Relaxed surfaces of Mn2Ti3SnP6O24 (R3)

Miller indices refer to the conventional cell with roughly a = 8.7 Å, c = 21.3 Å. A slab's termination, or an adsorbate's site, needn't be the most stable one. Unless it was free, the lattice is the bulk crystal's, which may come from another functional.

A (10-14) slab (6 Mn, 72 O, 18 P, 3 Sn and 9 Ti atoms, net moment 27.1 μB), relaxed in r2SCAN with the first 40 atoms held:
108
Lattice="8.6612 0 0 0 12.1946 0 0 0 27.6339" pbc="T T F"
O 0.655 5.7 11.642
O 4.946 6.106 11.7
O 8.014 11.821 11.659
O 3.676 12.135 11.663
O 7.79 9.387 11.949
Ti 0 1.558 11.986
O 0.904 3.27 11.953
Ti 0 7.634 11.955
P 1.269 4.619 12.548
P 7.363 10.72 12.524
O 5.834 10.929 12.504
O 2.817 4.83 12.591
O 6.977 2.162 12.726
O 1.683 8.233 12.754
O 5.229 3.956 13.201
O 3.482 9.999 13.153
O 0.78 0.878 13.622
O 7.849 6.996 13.617
P 6.131 2.828 13.797
P 2.559 8.929 13.773
Mn 4.331 11.98 13.814
Mn 4.331 5.939 13.896
O 0.814 4.731 13.997
O 7.747 10.873 13.999
O 5.222 1.745 14.401
O 3.444 7.848 14.431
O 6.998 3.524 14.839
O 1.745 9.693 14.822
O 2.784 0.814 15.051
P 1.261 1.025 15.055
O 5.864 6.929 15.073
P 7.401 7.085 15.06
O 0.85 2.368 15.646
Ti 0 4.09 15.615
Sn 0 10.197 15.628
O 7.831 8.395 15.728
O 4.986 11.743 15.934
O 3.683 5.67 15.951
O 8.007 5.983 15.955
O 0.615 12.149 15.992
O 3.852 5.975 7.494
O 4.853 12.053 7.527
O 5.137 9.526 7.571
O 3.674 3.455 7.658
Ti 4.214 7.836 7.929
Ti 4.563 1.748 7.971
O 1.625 4.966 8.018
O 6.371 2.34 8.161
P 3.12 4.799 8.183
P 5.556 10.869 8.215
O 2.448 8.471 8.26
O 7.042 11.091 8.274
O 7.777 4.179 9.223
O 0.906 10.25 9.184
O 3.478 1.154 9.426
O 5.235 7.185 9.403
P 6.983 2.931 9.459
Mn 0.455 5.638 9.501
P 1.721 9.038 9.5
Mn 8.402 11.842 9.556
O 3.36 4.855 9.733
O 5.055 10.773 9.713
O 7.82 1.785 10.103
O 0.906 7.861 10.107
O 5.784 3.224 10.392
O 2.826 9.458 10.526
O 1.507 0.879 10.866
P 3.022 1.098 10.875
O 7.142 6.996 10.913
P 5.638 7.224 10.864
Sn 4.31 4.137 11.324
Ti 4.32 10.214 11.288
O 5.208 8.539 11.514
O 3.424 2.36 11.639
O 5.257 9.307 16.009
O 3.451 3.213 16.208
Ti 4.348 7.628 16.322
Ti 4.311 1.559 16.354
P 5.609 10.606 16.721
O 1.507 4.724 16.763
O 7.136 10.852 16.848
P 3.034 4.564 16.861
O 2.775 8.319 16.965
O 5.838 2.246 17.069
O 7.724 3.888 17.481
O 0.86 9.852 17.484
O 3.583 0.879 17.869
O 5.073 7.335 17.935
P 1.714 8.686 18.042
Mn 8.627 0.058 18.069
Mn 8.327 5.945 18.085
O 5.083 10.606 18.142
P 6.812 2.82 18.17
O 3.497 4.657 18.282
O 0.951 7.462 18.413
O 7.626 1.637 18.641
O 1.572 0.159 19.153
P 2.962 0.721 19.335
O 6.017 3.495 19.262
O 7.05 6.86 19.331
O 2.508 9.256 19.251
P 5.595 7.218 19.452
Ti 4.158 10.034 19.636
O 3.081 2.044 20.008
O 5.371 8.65 20.058
O 3.793 11.814 20.097
O 4.736 6.258 20.206
Sn 4.196 4.084 20.274

A (10-14) slab (6 Mn, 72 O, 18 P, 3 Sn and 9 Ti atoms, net moment 28.1 μB), relaxed in r2SCAN with the first 57 atoms held:
108
Lattice="8.6612 0 0 0 12.1946 0 0 0 29.748" pbc="T T F"
O 0.655 5.7 11.642
O 4.946 6.106 11.7
O 8.014 11.821 11.659
O 3.676 12.135 11.663
O 7.79 9.387 11.949
Ti 0 1.558 11.986
O 0.904 3.27 11.953
Ti 0 7.634 11.955
P 1.269 4.619 12.548
P 7.363 10.72 12.524
O 5.834 10.929 12.504
O 2.817 4.83 12.591
O 6.977 2.162 12.726
O 1.683 8.233 12.754
O 5.229 3.956 13.201
O 3.482 9.999 13.153
O 0.78 0.878 13.622
O 7.849 6.996 13.617
P 6.131 2.828 13.797
P 2.559 8.929 13.773
Mn 4.331 11.98 13.814
Mn 4.331 5.939 13.896
O 0.814 4.731 13.997
O 7.747 10.873 13.999
O 5.222 1.745 14.401
O 3.444 7.848 14.431
O 6.998 3.524 14.839
O 1.745 9.693 14.822
O 2.784 0.814 15.051
P 1.261 1.025 15.055
O 5.864 6.929 15.073
P 7.401 7.085 15.06
O 0.85 2.368 15.646
Ti 0 4.09 15.615
Sn 0 10.197 15.628
O 7.831 8.395 15.728
O 4.986 11.743 15.934
O 3.683 5.67 15.951
O 8.007 5.983 15.955
O 0.615 12.149 15.992
Ti 4.331 1.483 16.247
O 3.46 3.235 16.241
O 5.234 9.313 16.245
Ti 4.331 7.601 16.278
P 3.032 4.568 16.816
O 1.503 4.778 16.796
P 5.6 10.662 16.839
O 7.147 10.873 16.883
O 6.014 2.081 17.046
O 2.646 8.205 17.018
O 7.812 3.848 17.445
O 0.899 9.999 17.492
O 3.518 0.844 17.909
O 5.111 6.921 17.914
P 6.889 2.778 18.065
Mn 0 5.828 18.106
P 1.801 8.871 18.089
O 4.641 11.927 7.439
O 3.874 3.189 7.468
O 3.692 5.826 7.544
O 4.946 9.406 7.607
Ti 4.486 1.565 8.008
Ti 4.034 7.644 7.99
P 2.948 4.496 8.059
O 6.894 11.019 8.092
P 5.407 10.758 8.152
O 2.332 8.45 8.362
O 6.119 1.909 8.569
O 0.874 10.39 9.116
P 7.101 2.946 9.425
O 5.235 7.115 9.391
O 3.478 1.225 9.489
P 1.635 9.165 9.536
Mn 8.124 11.76 9.5
O 3.292 4.44 9.622
O 5.042 10.81 9.687
O 7.843 1.725 10.236
O 0.789 8.137 10.288
O 6.085 3.601 10.432
O 2.775 9.626 10.512
O 1.533 0.938 10.95
P 5.624 7.218 10.852
P 3.036 1.135 10.961
O 7.12 7.066 10.99
Sn 4.344 4.154 11.277
Ti 4.303 10.226 11.28
O 5.131 8.547 11.443
O 3.533 2.35 11.721
O 3.508 4.797 18.217
O 5.056 10.755 18.228
Mn 8.605 12.134 18.23
O 7.766 1.674 18.63
O 0.923 7.733 18.585
O 2.177 2.638 19.045
O 6.015 3.478 19.084
O 2.772 9.457 19.108
P 2.632 1.224 19.189
O 7.166 6.452 19.223
O 1.576 0.138 19.284
P 5.73 6.876 19.358
O 5.61 8.343 19.897
Ti 4.531 9.839 19.908
Sn 4.15 4.003 20.088
O 4.9 6.012 20.267
O 3.574 1.116 20.431
O 5.651 11.187 20.616
O 3.621 10.299 21.448
Mn 4.314 11.931 21.454

A (0001) slab (4 Mn, 48 O, 12 P, 2 Sn and 6 Ti atoms, net moment 22 μB), relaxed in r2SCAN with the first 35 atoms held:
72
Lattice="8.6612 0 0 -4.3306 7.5008 0 0 0 29.6075" pbc="T T F"
Ti 0 0 11.775
O 5.201 1.06 11.799
O 2.648 2.466 11.799
O 5.143 3.975 11.799
P 5.629 0.295 13.033
P 1.772 2.479 13.033
O 0.886 3.741 12.954
P 5.591 4.727 13.033
O -1.534 4.863 12.954
O 0.647 6.398 12.954
O 7.158 0.112 13.137
O 0.849 1.246 13.137
O 4.985 6.143 13.137
O 5.245 1.014 14.33
O 2.586 2.452 14.33
O 5.161 4.035 14.33
Ti 0 5.001 14.328
Mn 0 0 14.813
Sn 4.331 2.5 15.28
O -0.904 3.578 15.28
O 1.684 4.929 15.28
O -0.78 6.495 15.28
O -0.655 1.407 16.415
O 3.44 6.23 16.415
O -2.784 7.365 16.415
P -1.269 2.812 16.539
P 2.53 4.996 16.539
P -1.261 7.194 16.539
O 3.715 1.107 16.695
O 5.844 2.664 16.695
O 3.432 3.73 16.695
Ti 0 0 17.779
O -0.814 3.549 17.792
O 1.664 5.022 17.792
O -0.85 6.431 17.792
Ti 0 0 7.85
O -0.882 1.534 8.319
O 3.443 5.97 8.319
O -2.561 7.498 8.319
O 3.539 1.153 9.614
O 5.893 2.489 9.614
O 3.559 3.859 9.614
P -1.263 2.242 9.675
P 3.02 5.286 9.675
P -1.758 7.473 9.675
O -0.43 3.447 9.888
O 1.56 5.405 9.888
O -1.131 6.149 9.888
Ti 4.331 2.5 10.693
O 1.531 0.24 10.784
O 7.688 1.206 10.784
O 3.773 6.055 10.784
Mn 0 5.001 11.111
Mn 4.331 2.5 18.628
Ti 0 5.001 18.715
O 0.529 1.458 18.791
O -3.332 6.314 18.791
O 2.803 7.23 18.791
O 5.418 1.226 19.747
O 2.683 2.195 19.747
O 4.89 4.079 19.747
P 1.217 2.171 19.991
P -3.059 5.362 19.991
P 1.842 7.469 19.991
O 0.629 3.633 20.058
O -1.499 5.14 20.058
O 0.87 6.229 20.058
O 0.81 1.531 21.313
O -3.41 6.033 21.313
O 2.599 7.437 21.313
Mn 0 5.001 21.525
Sn 0 0 22.457

A (01-12) slab (4 Mn, 48 O, 12 P, 2 Sn and 6 Ti atoms, net moment 18 μB), relaxed in r2SCAN with the first 26 atoms held:
72
Lattice="8.5844 0 0 0 8.6612 0 0 0 26.9513" pbc="T T F"
O 5.156 5.179 11.458
O 0.817 7.763 11.512
Sn 2.683 0 11.687
Ti 6.989 4.331 11.677
P 5.794 1.298 12.17
P 1.478 3.061 12.167
O 4.321 0.914 12.342
O 0.03 3.517 12.297
O 1.438 1.514 12.378
O 5.817 2.827 12.379
O 2.398 3.676 13.236
O 6.673 0.647 13.261
Mn 4.52 4.331 13.447
Mn 0.147 0 13.504
O 6.673 4.985 13.574
O 2.344 8.046 13.643
O 3.297 5.877 14.491
O 7.567 7.127 14.509
O 4.726 7.881 14.537
O 0.439 5.143 14.557
P 7.582 5.591 14.665
P 3.295 7.401 14.702
Ti 6.37 0 15.196
Ti 2.109 4.331 15.174
O 8.22 0.886 15.42
O 3.958 3.44 15.413
O 2.287 0.676 7.372
O 6.836 3.935 7.487
Mn 0.56 0.576 8.289
O 4.643 0.695 8.337
P 3.214 1.227 8.448
O 7.439 1.622 8.454
O 3.224 2.752 8.456
P 7.561 3.215 8.526
O 0.546 3.401 8.506
Ti 6.233 0.044 9.153
Ti 2.14 4.205 9.169
O 3.722 5.276 9.385
O 8.12 7.764 9.366
O 1.17 5.915 9.731
O 5.48 6.999 9.703
O 2.527 0.697 9.783
O 7.124 3.594 9.991
P 4.481 6.105 10.416
P 0.181 6.817 10.428
O 6.391 0.922 10.834
O 2.131 3.367 10.836
O 7.713 6.042 11.206
O 3.501 6.918 11.279
O 5.686 1.731 15.47
O 1.275 2.694 15.6
O 7.014 5.235 16.029
O 2.529 7.585 16
O 3.43 1.177 16.337
P 4.482 2.266 16.274
P 0.308 1.851 16.451
O 2.04 5.018 16.905
O 6.091 8.136 16.874
O 7.883 2.696 17.171
O 1.089 1.022 17.5
O 4.603 6.271 17.512
Ti 2.607 8.561 17.556
O 4.833 2.771 17.65
Sn 7.111 4.467 18.014
P 5.339 7.462 18.131
P 1.715 5.531 18.359
O 1.815 7.073 18.381
Mn 4.427 4.531 18.505
O 4.218 8.515 18.508
O 0.294 5.144 18.695
O 6.307 7.15 19.193
O 2.691 4.898 19.323

A (2-1-16) slab (8 Mn, 96 O, 24 P, 4 Sn and 12 Ti atoms, net moment 36 μB), relaxed in r2SCAN with the first 60 atoms held:
144
Lattice="12.1946 0 0 -6.043 13.6823 0 0 0 26.534" pbc="T T F"
O 7.473 0.775 11.243
O 2.99 12.441 11.238
P 9.475 4.301 11.349
P -0.917 8.294 11.354
O 6.633 10.876 11.445
Ti -1.374 11.583 11.523
O 2.304 1.583 11.568
Ti 4.702 11.593 11.552
P 1.641 12.974 11.688
O -3.127 10.754 11.791
O -1.973 13.432 11.754
Mn 0.323 2.596 11.93
Mn 6.364 2.622 12.007
O -2.259 8.09 12.044
O 8.78 5.45 12.067
P 5.218 5.902 12.149
O 10.559 3.626 12.208
Sn 2.106 7.277 12.294
Ti 8.213 7.273 12.281
P 3.374 0.901 12.447
O 0.154 7.975 12.446
P -4.459 10.529 12.47
O 5.374 4.447 12.644
O 3.909 6.52 12.649
O 4.455 1.948 12.794
O 6.32 6.758 12.809
O 4.098 10.226 12.784
O 7.526 9.071 12.931
O 5.382 12.847 12.861
O 1.529 12.996 13.207
O -0.736 11.333 13.356
O 11.489 1.516 13.589
O 2.61 0.457 13.698
O 0.56 3.883 13.737
O 2.305 8.715 13.782
O -4.613 11.356 13.75
O 2.99 4.217 13.954
O 1.431 6.233 13.96
P 11.278 0.07 14.071
P 3.432 9.759 14.066
O 6.633 2.652 14.162
Ti -1.374 3.359 14.24
Ti 4.702 3.369 14.269
O 8.455 7.041 14.285
P 1.641 4.75 14.404
O 9.068 2.53 14.508
O -1.973 5.208 14.471
Mn 6.475 8.054 14.647
Mn 0.321 8.08 14.724
O 2.737 10.908 14.784
O 3.892 13.548 14.761
O 4.516 9.085 14.925
P -0.825 11.36 14.866
Sn -3.937 12.735 15.011
Ti 2.17 12.731 14.998
P 7.735 2.305 15.187
P -2.669 6.359 15.164
O -5.889 13.434 15.163
O -0.669 9.905 15.36
O -2.134 11.978 15.366
O -1.53 12.704 7.302
O 6.265 2.302 8.264
O 5.199 4.568 8.344
O 3.657 2.65 8.353
O 6.49 6.922 8.432
O -3.709 11.894 8.44
O 10.569 0.771 8.544
O 9.042 7.032 8.501
P -2.346 12.548 8.511
O 7.605 9.162 8.723
P 5.091 3.066 8.84
O 0.382 5.45 8.847
Ti 4.747 6.255 8.915
O 3.968 8.069 8.913
O 2.129 9.884 8.87
O 0.889 0.976 8.997
Ti -1.457 6.151 8.971
P 7.713 7.692 8.985
O 2.899 5.589 9.137
O 3.442 0.238 9.292
Sn 8.284 1.748 9.265
Mn 6.965 11.038 9.315
Mn 0.432 10.751 9.384
Ti 2.472 1.739 9.521
P 11.638 0.535 9.56
O -1.473 11.712 9.584
P 3.252 9.215 9.67
P 1.583 5.095 9.754
O 1.572 3.572 10.031
O 10.107 4.715 10.012
O 5.682 12.691 9.963
O -0.726 7.509 10.078
O 4.314 10.247 10.105
O 5.081 2.972 10.359
O 7.713 7.463 10.541
O 5.304 5.988 10.635
O 11.452 1.36 10.825
O 2.566 8.612 10.923
O 8.342 3.289 11.015
O -0.695 9.76 10.962
O 1.415 5.768 11.143
O 0.573 12.061 11.068
O 5.211 4.785 15.409
O 7.507 0.822 15.544
O 4.123 2.183 15.527
O -1.592 7.467 15.524
O 7.706 9.325 15.523
O 0.272 12.213 15.51
O -0.816 3.092 15.933
O 1.461 4.672 15.91
O 1.59 7.579 16.135
O 5.154 7.103 16.391
O 2.507 0.477 16.464
O 7.578 3.106 16.457
O 8.882 5.917 16.465
P 5.096 5.581 16.75
O -4.659 11.575 16.689
P 3.564 1.532 16.848
P 7.624 9.992 16.866
Ti -1.474 8.877 17.003
O 2.304 12.623 16.981
Ti 4.412 8.914 17.073
Mn 0.409 13.627 17.154
O 3.705 5.273 17.345
O 3.76 10.578 17.257
Mn 6.005 13.083 17.341
O 4.759 0.884 17.545
P -0.722 2.734 17.491
O -0.198 1.336 17.622
O 2.904 2.673 17.633
Ti 2.001 4.48 17.639
P 1.506 7.618 17.638
O 6.36 9.531 17.609
O -3.18 9.649 17.556
O 6.176 5.223 17.714
O 0.134 8.387 17.947
Sn 8.262 4.47 17.998
O 10.13 3.036 18.068
O 0.38 3.69 18.069
O 2.828 8.248 18.123
P 3.162 11.825 18.078
O 1.375 6.198 18.257
O 4.409 12.645 18.367
O 2.268 11.435 19.173
